Relaxed structures from a DFT study of the aqueous cleavage of the Si-Si bond of SiH2(OH)-Si(SiH3)2GeH3 (a cluster model of SiGe) by OH⁻; 3 further explicit waters

They can include metastable forms and fragments. Learned potentials proposed many of the starting structures.

The reactants' complex (1 Ge, 19 H, 5 O and 4 Si atoms, charge -1, singlet), relaxed in B3LYP-D4 in a continuum of water:
29
pbc="F F F"
O 0.554 1.668 0.12
Si 0.539 0.823 1.495
Si -0.082 -1.423 1.111
Si -0.894 -2.438 3.059
Si 1.704 -2.704 0.304
Ge -1.815 -1.462 -0.542
O 1.669 4.049 -0.202
O -0.601 1.941 -3.466
O -1.754 2.405 -0.94
O 1.547 0.729 -2.132
H -0.9 2.108 -0.499
H -0.438 1.368 2.492
H 1.864 0.817 2.194
H -1.273 -3.857 2.815
H 0.13 -2.421 4.139
H -2.099 -1.724 3.561
H 1.306 -4.121 0.082
H 2.194 -2.162 -0.993
H 2.843 -2.695 1.263
H -2.436 -2.869 -0.69
H -2.952 -0.484 -0.168
H -1.267 -1.039 -1.921
H 1.252 3.148 -0.064
H -1.11 2.146 -2.649
H 0.19 1.476 -3.112
H 1.56 4.227 -1.148
H -2.387 1.695 -0.753
H 1.465 -0.236 -2.117
H 1.19 1.034 -1.241

The products' complex (1 Ge, 19 H, 5 O and 4 Si atoms, charge -1, singlet), relaxed in B3LYP-D4 in a continuum of water:
29
pbc="F F F"
O -2.657 -0.692 -0.844
Si -2.629 -0.514 0.745
Si 1.36 -0.156 0.357
Si 3.044 1.006 -0.786
Si 1.09 0.785 2.486
Ge 1.914 -2.475 0.53
O -2.4 1.053 1.264
O -1.68 1.129 -2.424
O -1.3 -2.69 -1.919
O -1.079 2.818 -0.393
H 0.108 -0.031 -0.427
H -3.916 -0.899 1.406
H -1.563 -1.359 1.37
H 3.269 0.43 -2.14
H 2.674 2.439 -0.946
H 4.324 0.938 -0.032
H 2.405 0.771 3.183
H 0.122 0.019 3.312
H 0.633 2.197 2.397
H 0.911 -3.219 1.434
H 3.327 -2.655 1.125
H 1.891 -3.138 -0.865
H -1.848 1.661 0.716
H -2.408 1.448 -2.977
H -2.087 0.417 -1.824
H -0.364 -2.531 -1.735
H -1.788 -1.924 -1.486
H -1.232 2.272 -1.209
H -0.117 2.902 -0.317

An intermediate (1 Ge, 19 H, 5 O and 4 Si atoms, charge -1, singlet), relaxed in B3LYP-D4 in a continuum of water:
29
pbc="F F F"
O -1.629 0.834 0.833
Si -0.24 0.385 1.72
Si 0.147 -1.455 -0.006
Si -1.603 -2.694 -0.949
Si 1.547 -3.107 0.895
Ge 1.397 -0.77 -1.941
O 0.711 3.044 -1.172
O -0.067 4.078 1.343
O -0.531 1.758 2.821
O -1.567 1.609 -1.767
H -2.107 1.571 1.247
H -0.333 -0.667 2.777
H 1.151 0.825 1.379
H -2.52 -1.815 -1.735
H -2.448 -3.346 0.096
H -1.186 -3.787 -1.879
H 0.886 -3.848 2.01
H 2.005 -4.142 -0.079
H 2.789 -2.515 1.478
H 2.28 -1.876 -2.582
H 2.372 0.393 -1.606
H 0.5 -0.241 -3.092
H -0.082 2.526 -1.456
H 0.224 3.718 0.476
H -0.234 3.28 1.898
H 1.41 2.378 -1.076
H 0.095 1.772 3.559
H -1.343 0.858 -2.337
H -1.623 1.234 -0.853

An intermediate (1 Ge, 19 H, 5 O and 4 Si atoms, charge -1, singlet), relaxed in B3LYP-D4 in a continuum of water:
29
pbc="F F F"
O 0.455 1.506 1.961
Si 0.078 2.962 1.265
Si 1.251 -0.669 -0.355
Si 3.43 -1.343 -0.924
Si 0.272 -2.783 -0.652
Ge 0.697 0.211 -2.532
O -1.517 3.102 0.914
O -2.846 -0.866 0.973
O -1.545 0.054 3.2
O -2.633 1.283 -0.683
H 0.747 0.786 1.315
H 0.368 4.014 2.261
H 0.907 3.114 0.044
H 4.354 -0.179 -1.109
H 3.585 -2.155 -2.174
H 4.062 -2.171 0.152
H 0.513 -3.477 -1.958
H -1.222 -2.746 -0.525
H 0.712 -3.759 0.394
H 1.084 -0.654 -3.771
H 1.345 1.599 -2.806
H -0.83 0.463 -2.728
H -1.929 2.441 0.286
H -2.353 -0.6 1.79
H -2.329 -1.592 0.588
H -0.8 0.585 2.831
H -1.123 -0.63 3.742
H -2.018 1.027 -1.39
H -2.713 0.476 -0.11
